Relaxed structures from a DFT study of a neutral Sn atom on Si's site in clean Si(001)-2×1, with its top layer of Sb

They can include metastable forms and reference structures, such as a clean host or a free molecule. Learned potentials proposed many of the starting structures, and made any amorphous part.

A slab (H32Sb16Si207Sn), relaxed in r2SCAN+rVV10 with the first 64 atoms held:
256
Lattice="15.3748 0 0 0 15.3748 0 0 0 32.5" pbc="T T F"
H 1.133 1.922 6
H 2.711 1.922 6
H 4.977 1.922 6
H 6.554 1.922 6
H 8.82 1.922 6
H 10.398 1.922 6
H 12.664 1.922 6
H 14.242 1.922 6
H 1.133 5.766 6
H 2.711 5.766 6
H 4.977 5.766 6
H 6.554 5.766 6
H 8.82 5.766 6
H 10.398 5.766 6
H 12.664 5.766 6
H 14.242 5.766 6
H 1.133 9.609 6
H 2.711 9.609 6
H 4.977 9.609 6
H 6.554 9.609 6
H 8.82 9.609 6
H 10.398 9.609 6
H 12.664 9.609 6
H 14.242 9.609 6
H 1.133 13.453 6
H 2.711 13.453 6
H 4.977 13.453 6
H 6.554 13.453 6
H 8.82 13.453 6
H 10.398 13.453 6
H 12.664 13.453 6
H 14.242 13.453 6
Si 0 1.922 6.968
Si 3.844 1.922 6.968
Si 7.687 1.922 6.968
Si 11.531 1.922 6.968
Si 0 5.766 6.968
Si 3.844 5.766 6.968
Si 7.687 5.766 6.968
Si 11.531 5.766 6.968
Si 0 9.609 6.968
Si 3.844 9.609 6.968
Si 7.687 9.609 6.968
Si 11.531 9.609 6.968
Si 0 13.453 6.968
Si 3.844 13.453 6.968
Si 7.687 13.453 6.968
Si 11.531 13.453 6.968
Si 0 0 8.327
Si 3.844 0 8.327
Si 7.687 0 8.327
Si 11.531 0 8.327
Si 0 3.844 8.327
Si 3.844 3.844 8.327
Si 7.687 3.844 8.327
Si 11.531 3.844 8.327
Si 0 7.687 8.327
Si 3.844 7.687 8.327
Si 7.687 7.687 8.327
Si 11.531 7.687 8.327
Si 0 11.531 8.327
Si 3.844 11.531 8.327
Si 7.687 11.531 8.327
Si 11.531 11.531 8.327
Si 1.922 0 9.682
Si 5.766 0 9.686
Si 9.609 0 9.682
Si 13.453 0 9.682
Si 1.922 3.843 9.682
Si 5.766 3.843 9.688
Si 9.609 3.843 9.682
Si 13.453 3.843 9.687
Si 1.922 7.687 9.682
Si 5.766 7.687 9.687
Si 9.609 7.687 9.682
Si 13.453 7.687 9.687
Si 1.922 11.532 9.682
Si 5.766 11.531 9.688
Si 9.609 11.532 9.682
Si 13.453 11.532 9.687
Si 1.922 1.921 11.038
Si 5.765 1.921 11.048
Si 9.608 1.921 11.038
Si 13.453 1.918 11.044
Si 1.922 5.765 11.038
Si 5.766 5.765 11.049
Si 9.609 5.765 11.038
Si 13.453 5.766 11.047
Si 1.922 9.61 11.038
Si 5.765 9.609 11.049
Si 9.609 9.61 11.038
Si 13.453 9.609 11.047
Si 1.922 13.454 11.038
Si 5.765 13.454 11.048
Si 9.608 13.454 11.038
Si 13.453 13.457 11.044
Si 0.004 1.917 12.398
Si 3.839 1.92 12.403
Si 7.692 1.92 12.403
Si 11.527 1.917 12.398
Si 0.006 5.765 12.401
Si 3.838 5.765 12.403
Si 7.693 5.765 12.403
Si 11.525 5.765 12.401
Si 0.005 9.61 12.401
Si 3.838 9.61 12.403
Si 7.693 9.61 12.403
Si 11.525 9.61 12.401
Si 0.004 13.458 12.398
Si 3.839 13.454 12.403
Si 7.692 13.454 12.403
Si 11.527 13.458 12.398
Si 0.01 0 13.765
Si 3.835 0 13.765
Si 7.695 0 13.765
Si 11.52 0 13.765
Si 0.004 3.838 13.754
Si 3.835 3.842 13.761
Si 7.696 3.842 13.761
Si 11.527 3.838 13.754
Si 0.008 7.687 13.761
Si 3.834 7.687 13.762
Si 7.697 7.687 13.762
Si 11.522 7.687 13.761
Si 0.004 11.537 13.754
Si 3.835 11.533 13.761
Si 7.696 11.532 13.761
Si 11.527 11.537 13.754
Si 1.923 0 15.146
Si 5.765 0 15.108
Si 9.607 0 15.146
Si 13.453 0 15.103
Si 1.915 3.833 15.128
Si 5.765 3.843 15.105
Si 9.617 3.833 15.128
Si 13.453 3.842 15.101
Si 1.92 7.687 15.14
Si 5.765 7.687 15.101
Si 9.61 7.687 15.14
Si 13.453 7.687 15.102
Si 1.915 11.542 15.128
Si 5.765 11.531 15.105
Si 9.617 11.542 15.128
Si 13.453 11.533 15.101
Si 1.925 1.923 16.513
Si 5.766 1.923 16.46
Si 9.606 1.923 16.513
Si 13.453 1.922 16.455
Si 1.909 5.75 16.49
Si 5.766 5.767 16.455
Si 9.621 5.75 16.49
Si 13.453 5.764 16.453
Si 1.91 9.625 16.49
Si 5.765 9.607 16.455
Si 9.622 9.625 16.49
Si 13.453 9.61 16.453
Si 1.924 13.452 16.513
Si 5.765 13.452 16.461
Si 9.606 13.452 16.513
Si 13.453 13.453 16.455
Si 11.559 1.923 17.841
Si 15.346 1.924 17.841
Si 3.853 5.746 17.818
Si 7.678 5.745 17.818
Si 11.561 5.765 17.841
Si 15.345 5.764 17.84
Si 3.853 9.629 17.818
Si 7.678 9.63 17.818
Si 11.561 9.61 17.84
Si 15.345 9.611 17.84
Si 11.559 13.452 17.841
Si 15.346 13.451 17.841
Si 3.876 1.923 17.852
Si 7.655 1.924 17.852
Si 3.875 13.452 17.852
Si 7.655 13.451 17.852
Si 3.763 7.688 19.118
Si 7.769 7.688 19.116
Si 3.889 0 19.214
Si 7.643 0 19.213
Si 11.569 0 19.199
Si 15.338 0 19.197
Si 3.886 3.846 19.214
Si 7.645 3.846 19.216
Si 11.573 3.845 19.201
Si 15.333 3.845 19.203
Si 11.588 7.688 19.203
Si 15.32 7.687 19.201
Si 3.886 11.529 19.214
Si 7.645 11.529 19.216
Si 11.573 11.53 19.201
Si 15.333 11.53 19.203
Si 1.921 0 20.481
Si 9.61 0 20.481
Si 1.92 3.843 20.48
Si 9.613 3.843 20.48
Si 1.888 7.687 20.486
Si 9.643 7.687 20.487
Si 1.919 11.532 20.48
Si 9.613 11.532 20.481
Si 13.455 0 20.63
Si 13.452 3.845 20.644
Si 13.455 7.688 20.638
Si 13.452 11.53 20.644
Si 5.767 0 20.667
Si 5.764 3.812 20.668
Sn 5.768 7.688 20.698
Si 5.764 11.563 20.667
Si 1.921 1.922 21.807
Si 9.611 1.922 21.807
Si 1.928 5.76 21.813
Si 9.604 5.76 21.813
Si 1.928 9.615 21.813
Si 9.604 9.615 21.813
Si 1.921 13.452 21.807
Si 9.611 13.452 21.807
Si 13.454 1.915 22.027
Si 13.454 5.771 22.033
Si 13.454 9.605 22.033
Si 13.454 13.46 22.027
Si 5.766 1.909 22.064
Si 5.767 13.466 22.064
Si 5.767 5.615 22.191
Si 5.766 9.76 22.191
Si 0.101 1.919 23.256
Si 3.722 1.926 23.282
Si 7.809 1.93 23.281
Si 11.431 1.914 23.257
Si 3.704 5.729 23.328
Si 7.829 5.727 23.329
Si 0.106 5.762 23.263
Si 11.427 5.766 23.263
Si 0.105 9.613 23.262
Si 3.703 9.645 23.329
Si 7.829 9.649 23.328
Si 11.426 9.607 23.263
Si 3.723 13.448 23.281
Si 7.81 13.445 23.281
Si 0.101 13.457 23.257
Si 11.432 13.46 23.256
Sb 0.426 0.001 24.944
Sb 11.09 0 24.949
Sb 11.16 3.835 24.947
Sb 0.433 7.688 24.947
Sb 11.16 11.539 24.946
Sb 3.376 0 24.956
Sb 8.141 0 24.952
Sb 0.386 3.835 24.951
Sb 3.329 3.815 25.001
Sb 8.216 3.815 25.004
Sb 3.385 7.687 24.978
Sb 8.133 7.688 24.974
Sb 11.086 7.687 24.952
Sb 0.386 11.54 24.951
Sb 3.329 11.56 25.002
Sb 8.217 11.56 25.004

A slab (H32Sb16Si207Sn), relaxed in r2SCAN+rVV10 with the first 64 atoms held:
256
Lattice="15.3748 0 0 0 15.3748 0 0 0 32.5" pbc="T T F"
H 1.133 1.922 6
H 2.711 1.922 6
H 4.977 1.922 6
H 6.554 1.922 6
H 8.82 1.922 6
H 10.398 1.922 6
H 12.664 1.922 6
H 14.242 1.922 6
H 1.133 5.766 6
H 2.711 5.766 6
H 4.977 5.766 6
H 6.554 5.766 6
H 8.82 5.766 6
H 10.398 5.766 6
H 12.664 5.766 6
H 14.242 5.766 6
H 1.133 9.609 6
H 2.711 9.609 6
H 4.977 9.609 6
H 6.554 9.609 6
H 8.82 9.609 6
H 10.398 9.609 6
H 12.664 9.609 6
H 14.242 9.609 6
H 1.133 13.453 6
H 2.711 13.453 6
H 4.977 13.453 6
H 6.554 13.453 6
H 8.82 13.453 6
H 10.398 13.453 6
H 12.664 13.453 6
H 14.242 13.453 6
Si 0 1.922 6.968
Si 3.844 1.922 6.968
Si 7.687 1.922 6.968
Si 11.531 1.922 6.968
Si 0 5.766 6.968
Si 3.844 5.766 6.968
Si 7.687 5.766 6.968
Si 11.531 5.766 6.968
Si 0 9.609 6.968
Si 3.844 9.609 6.968
Si 7.687 9.609 6.968
Si 11.531 9.609 6.968
Si 0 13.453 6.968
Si 3.844 13.453 6.968
Si 7.687 13.453 6.968
Si 11.531 13.453 6.968
Si 0 0 8.327
Si 3.844 0 8.327
Si 7.687 0 8.327
Si 11.531 0 8.327
Si 0 3.844 8.327
Si 3.844 3.844 8.327
Si 7.687 3.844 8.327
Si 11.531 3.844 8.327
Si 0 7.687 8.327
Si 3.844 7.687 8.327
Si 7.687 7.687 8.327
Si 11.531 7.687 8.327
Si 0 11.531 8.327
Si 3.844 11.531 8.327
Si 7.687 11.531 8.327
Si 11.531 11.531 8.327
Si 1.922 0 9.676
Si 5.766 0 9.688
Si 9.609 0 9.681
Si 13.452 0 9.688
Si 1.922 3.843 9.681
Si 5.766 3.844 9.688
Si 9.609 3.844 9.682
Si 13.453 3.843 9.688
Si 1.922 7.687 9.681
Si 5.766 7.687 9.688
Si 9.609 7.687 9.682
Si 13.453 7.687 9.688
Si 1.922 11.531 9.681
Si 5.766 11.531 9.688
Si 9.609 11.531 9.682
Si 13.453 11.531 9.688
Si 1.922 1.918 11.032
Si 5.766 1.921 11.049
Si 9.609 1.921 11.037
Si 13.452 1.921 11.049
Si 1.922 5.766 11.036
Si 5.765 5.765 11.049
Si 9.609 5.765 11.039
Si 13.453 5.765 11.049
Si 1.922 9.609 11.036
Si 5.765 9.61 11.049
Si 9.609 9.609 11.039
Si 13.453 9.61 11.049
Si 1.922 13.457 11.032
Si 5.766 13.453 11.049
Si 9.609 13.454 11.037
Si 13.452 13.453 11.049
Si 0.01 1.917 12.397
Si 3.834 1.917 12.397
Si 7.695 1.921 12.403
Si 11.523 1.921 12.403
Si 0.008 5.765 12.402
Si 3.836 5.765 12.402
Si 7.694 5.765 12.403
Si 11.525 5.765 12.403
Si 0.008 9.61 12.402
Si 3.836 9.61 12.402
Si 7.694 9.61 12.403
Si 11.525 9.61 12.404
Si 0.01 13.458 12.397
Si 3.834 13.458 12.397
Si 7.695 13.454 12.403
Si 11.523 13.454 12.403
Si 0.01 0 13.763
Si 3.834 0 13.763
Si 7.698 0 13.765
Si 11.521 0 13.765
Si 0.017 3.837 13.753
Si 3.827 3.837 13.753
Si 7.698 3.843 13.763
Si 11.521 3.843 13.763
Si 0.012 7.687 13.761
Si 3.832 7.688 13.761
Si 7.696 7.687 13.763
Si 11.523 7.687 13.763
Si 0.017 11.537 13.754
Si 3.827 11.538 13.753
Si 7.698 11.532 13.763
Si 11.52 11.532 13.763
Si 1.922 0 15.144
Si 5.766 0 15.103
Si 9.609 0 15.147
Si 13.453 0 15.103
Si 1.922 3.842 15.143
Si 5.756 3.832 15.087
Si 9.609 3.845 15.147
Si 13.462 3.832 15.087
Si 1.922 7.687 15.144
Si 5.763 7.687 15.1
Si 9.609 7.687 15.142
Si 13.456 7.687 15.1
Si 1.922 11.533 15.143
Si 5.756 11.543 15.087
Si 9.609 11.53 15.147
Si 13.462 11.543 15.087
Si 5.751 5.749 16.432
Si 13.468 5.749 16.432
Si 5.751 9.626 16.432
Si 13.468 9.626 16.432
Si 1.922 1.921 16.514
Si 5.765 1.921 16.454
Si 9.609 1.923 16.516
Si 13.453 1.921 16.454
Si 1.922 5.765 16.513
Si 9.609 5.77 16.515
Si 1.922 9.61 16.513
Si 9.609 9.605 16.515
Si 1.922 13.454 16.514
Si 5.765 13.454 16.454
Si 9.609 13.452 16.516
Si 13.453 13.454 16.455
Si 3.875 1.921 17.844
Si 7.656 1.923 17.846
Si 11.562 1.923 17.846
Si 15.343 1.921 17.845
Si 7.633 5.748 17.817
Si 11.585 5.748 17.818
Si 3.875 5.764 17.843
Si 15.344 5.764 17.843
Si 3.875 9.611 17.843
Si 7.633 9.627 17.818
Si 11.586 9.627 17.818
Si 15.344 9.611 17.843
Si 3.875 13.454 17.845
Si 7.656 13.452 17.846
Si 11.562 13.452 17.846
Si 15.343 13.454 17.845
Si 7.5 7.687 19.117
Si 11.718 7.688 19.117
Si 3.889 0 19.207
Si 7.645 0 19.208
Si 11.573 0 19.208
Si 15.33 0 19.207
Si 3.887 3.843 19.203
Si 7.642 3.845 19.208
Si 11.577 3.845 19.208
Si 15.332 3.843 19.204
Si 3.873 7.687 19.206
Si 15.345 7.687 19.206
Si 3.887 11.532 19.203
Si 7.642 11.53 19.208
Si 11.577 11.53 19.208
Si 15.332 11.532 19.204
Si 1.922 0 20.476
Si 9.609 0 20.484
Si 1.922 3.843 20.474
Si 9.61 3.802 20.479
Si 1.922 7.687 20.473
Sn 9.609 7.687 20.493
Si 1.922 11.532 20.474
Si 9.61 11.572 20.479
Si 5.768 0 20.655
Si 13.451 0 20.655
Si 5.764 3.84 20.652
Si 13.455 3.841 20.653
Si 5.73 7.687 20.661
Si 13.488 7.688 20.661
Si 5.764 11.534 20.652
Si 13.455 11.534 20.653
Si 1.922 1.922 21.802
Si 9.609 1.904 21.814
Si 1.922 5.765 21.799
Si 1.922 9.61 21.799
Si 1.922 13.453 21.802
Si 9.609 13.47 21.814
Si 9.61 5.617 21.917
Si 9.61 9.757 21.917
Si 5.768 1.922 22.051
Si 13.45 1.922 22.051
Si 5.768 5.757 22.053
Si 13.45 5.758 22.053
Si 5.768 9.618 22.053
Si 13.45 9.618 22.053
Si 5.768 13.453 22.051
Si 13.45 13.453 22.051
Si 0.114 1.921 23.265
Si 3.73 1.922 23.265
Si 7.8 1.926 23.28
Si 11.418 1.927 23.28
Si 7.779 5.726 23.325
Si 11.439 5.726 23.325
Si 0.116 5.764 23.263
Si 3.728 5.763 23.263
Si 0.116 9.611 23.263
Si 3.728 9.612 23.263
Si 7.779 9.649 23.325
Si 11.439 9.649 23.325
Si 7.8 13.448 23.28
Si 11.418 13.448 23.28
Si 0.114 13.453 23.265
Si 3.73 13.452 23.265
Sb 0.449 0 24.948
Sb 3.396 0 24.948
Sb 0.447 3.843 24.948
Sb 3.394 3.843 24.948
Sb 0.45 7.687 24.944
Sb 3.397 7.687 24.944
Sb 0.447 11.531 24.949
Sb 3.394 11.531 24.948
Sb 8.135 0 24.954
Sb 11.086 0 24.954
Sb 8.127 3.808 25.016
Sb 11.09 3.808 25.017
Sb 8.139 7.687 24.959
Sb 11.082 7.687 24.96
Sb 8.127 11.567 25.016
Sb 11.09 11.567 25.016

A slab (H32Sb16Si207Sn), relaxed in r2SCAN+rVV10 with the first 64 atoms held:
256
Lattice="15.3748 0 0 0 15.3748 0 0 0 32.5" pbc="T T F"
H 1.133 1.922 6
H 2.711 1.922 6
H 4.977 1.922 6
H 6.554 1.922 6
H 8.82 1.922 6
H 10.398 1.922 6
H 12.664 1.922 6
H 14.242 1.922 6
H 1.133 5.766 6
H 2.711 5.766 6
H 4.977 5.766 6
H 6.554 5.766 6
H 8.82 5.766 6
H 10.398 5.766 6
H 12.664 5.766 6
H 14.242 5.766 6
H 1.133 9.609 6
H 2.711 9.609 6
H 4.977 9.609 6
H 6.554 9.609 6
H 8.82 9.609 6
H 10.398 9.609 6
H 12.664 9.609 6
H 14.242 9.609 6
H 1.133 13.453 6
H 2.711 13.453 6
H 4.977 13.453 6
H 6.554 13.453 6
H 8.82 13.453 6
H 10.398 13.453 6
H 12.664 13.453 6
H 14.242 13.453 6
Si 0 1.922 6.968
Si 3.844 1.922 6.968
Si 7.687 1.922 6.968
Si 11.531 1.922 6.968
Si 0 5.766 6.968
Si 3.844 5.766 6.968
Si 7.687 5.766 6.968
Si 11.531 5.766 6.968
Si 0 9.609 6.968
Si 3.844 9.609 6.968
Si 7.687 9.609 6.968
Si 11.531 9.609 6.968
Si 0 13.453 6.968
Si 3.844 13.453 6.968
Si 7.687 13.453 6.968
Si 11.531 13.453 6.968
Si 0 0 8.327
Si 3.844 0 8.327
Si 7.687 0 8.327
Si 11.531 0 8.327
Si 0 3.844 8.327
Si 3.844 3.844 8.327
Si 7.687 3.844 8.327
Si 11.531 3.844 8.327
Si 0 7.687 8.327
Si 3.844 7.687 8.327
Si 7.687 7.687 8.327
Si 11.531 7.687 8.327
Si 0 11.531 8.327
Si 3.844 11.531 8.327
Si 7.687 11.531 8.327
Si 11.531 11.531 8.327
Si 5.766 -0.001 9.688
Si 9.609 -0.001 9.682
Si 1.921 3.843 9.681
Si 5.765 3.843 9.688
Si 9.609 3.843 9.683
Si 13.454 3.843 9.687
Si 1.921 7.688 9.681
Si 5.765 7.688 9.688
Si 9.609 7.688 9.683
Si 13.454 7.688 9.687
Si 1.92 11.535 9.679
Si 5.766 11.532 9.688
Si 9.609 11.532 9.682
Si 13.455 11.535 9.685
Si 1.92 15.371 9.679
Si 13.455 15.371 9.685
Si 1.915 1.916 11.03
Si 5.765 1.921 11.049
Si 9.609 1.92 11.039
Si 13.459 1.916 11.042
Si 1.92 5.766 11.038
Si 5.764 5.766 11.049
Si 9.61 5.766 11.039
Si 13.455 5.766 11.049
Si 1.915 9.615 11.03
Si 5.765 9.611 11.049
Si 9.609 9.611 11.039
Si 13.459 9.615 11.042
Si 1.922 13.453 11.041
Si 9.609 13.453 11.041
Si 5.766 13.453 11.052
Si 13.453 13.453 11.052
Si 0.007 1.919 12.404
Si 3.827 1.91 12.39
Si 7.694 1.922 12.406
Si 11.534 1.91 12.39
Si 0.007 5.766 12.406
Si 3.835 5.766 12.402
Si 7.693 5.766 12.402
Si 11.527 5.766 12.402
Si 0.007 9.611 12.404
Si 3.827 9.621 12.39
Si 7.694 9.609 12.406
Si 11.534 9.621 12.39
Si 0.007 13.453 12.406
Si 3.838 13.453 12.407
Si 7.693 13.453 12.408
Si 11.524 13.453 12.407
Si 3.818 3.827 13.742
Si 11.537 3.828 13.743
Si 3.818 7.705 13.743
Si 11.537 7.704 13.743
Si 0.01 -0.001 13.767
Si 3.833 0 13.767
Si 7.696 0.001 13.768
Si 11.522 0 13.766
Si 0.011 3.841 13.765
Si 7.697 3.846 13.765
Si 0.011 7.69 13.765
Si 7.697 7.685 13.765
Si 0.01 11.532 13.767
Si 3.833 11.532 13.766
Si 7.697 11.53 13.768
Si 11.522 11.531 13.766
Si 1.922 -0.001 15.149
Si 5.765 0.001 15.109
Si 9.609 0.001 15.149
Si 13.453 -0.001 15.107
Si 1.922 3.842 15.147
Si 5.742 3.821 15.075
Si 9.633 3.823 15.117
Si 13.455 3.841 15.105
Si 1.921 7.689 15.147
Si 5.742 7.71 15.076
Si 9.632 7.708 15.117
Si 13.455 7.69 15.105
Si 1.922 11.532 15.149
Si 5.765 11.53 15.109
Si 9.61 11.53 15.149
Si 13.453 11.532 15.107
Si 5.625 5.766 16.358
Si 9.745 5.766 16.421
Si 1.922 1.921 16.518
Si 5.763 1.922 16.465
Si 9.61 1.922 16.52
Si 13.454 1.921 16.459
Si 1.905 5.765 16.519
Si 13.474 5.766 16.457
Si 1.922 9.61 16.518
Si 5.763 9.609 16.465
Si 9.61 9.609 16.521
Si 13.454 9.61 16.459
Si 1.923 13.453 16.519
Si 5.766 13.453 16.462
Si 9.609 13.453 16.518
Si 13.453 13.453 16.461
Si 11.563 1.918 17.849
Si 15.344 1.922 17.85
Si 11.601 5.766 17.848
Si 11.563 9.612 17.849
Si 15.345 9.611 17.85
Si 11.561 13.453 17.849
Si 3.872 1.918 17.853
Si 7.656 1.884 17.856
Si 3.84 5.766 17.852
Sn 7.654 5.765 17.856
Si 15.346 5.765 17.852
Si 3.872 9.612 17.853
Si 7.656 9.648 17.856
Si 3.875 13.453 17.853
Si 7.657 13.453 17.853
Si 15.345 13.452 17.85
Si 11.573 -0.001 19.212
Si 15.333 0 19.21
Si 3.889 3.839 19.213
Si 11.572 3.84 19.207
Si 15.333 3.842 19.213
Si 3.89 7.692 19.214
Si 11.573 7.691 19.208
Si 15.334 7.689 19.21
Si 3.887 11.533 19.215
Si 11.572 11.533 19.211
Si 15.332 11.531 19.212
Si 7.644 11.551 19.22
Si 3.887 15.373 19.216
Si 7.645 15.355 19.218
Si 7.642 3.703 19.321
Si 7.642 7.829 19.319
Si 1.921 -0.001 20.485
Si 1.924 3.841 20.486
Si 9.631 3.818 20.52
Si 1.923 7.69 20.485
Si 9.631 7.713 20.519
Si 1.921 11.532 20.486
Si 9.613 11.533 20.491
Si 9.612 15.373 20.49
Si 13.453 0 20.654
Si 5.742 3.816 20.699
Si 13.449 3.842 20.654
Si 5.744 7.716 20.699
Si 13.452 7.69 20.654
Si 5.762 11.534 20.667
Si 13.451 11.532 20.655
Si 5.764 15.372 20.667
Si 1.925 1.919 21.814
Si 9.632 1.903 21.842
Si 1.923 5.766 21.808
Si 9.606 5.766 21.813
Si 1.924 9.611 21.814
Si 9.632 9.627 21.842
Si 1.92 13.453 21.814
Si 9.612 13.453 21.819
Si 13.452 5.766 22.045
Si 13.449 13.454 22.048
Si 5.75 1.902 22.089
Si 13.453 1.92 22.051
Si 5.768 5.766 22.061
Si 5.75 9.629 22.089
Si 13.453 9.611 22.051
Si 5.762 13.453 22.065
Si 0.109 1.922 23.27
Si 3.718 1.904 23.3
Si 7.803 1.918 23.285
Si 11.437 1.903 23.302
Si 0.109 5.764 23.267
Si 3.73 5.767 23.277
Si 7.802 5.765 23.282
Si 11.421 5.767 23.271
Si 0.11 9.612 23.27
Si 3.717 9.622 23.3
Si 7.803 9.617 23.286
Si 11.437 9.622 23.301
Si 0.104 13.453 23.27
Si 3.723 13.455 23.286
Si 7.801 13.452 23.283
Si 11.424 13.456 23.281
Sb 0.414 -0.001 24.956
Sb 0.444 3.844 24.955
Sb 3.395 3.845 24.962
Sb 8.146 3.843 24.965
Sb 11.099 3.846 24.96
Sb 0.431 7.687 24.952
Sb 3.381 7.685 24.966
Sb 8.135 7.689 24.964
Sb 11.086 7.684 24.964
Sb 0.425 11.533 24.959
Sb 3.375 11.541 24.979
Sb 8.152 11.535 24.973
Sb 11.107 11.544 24.98
Sb 3.362 15.365 24.982
Sb 8.136 15.372 24.97
Sb 11.089 15.361 24.987
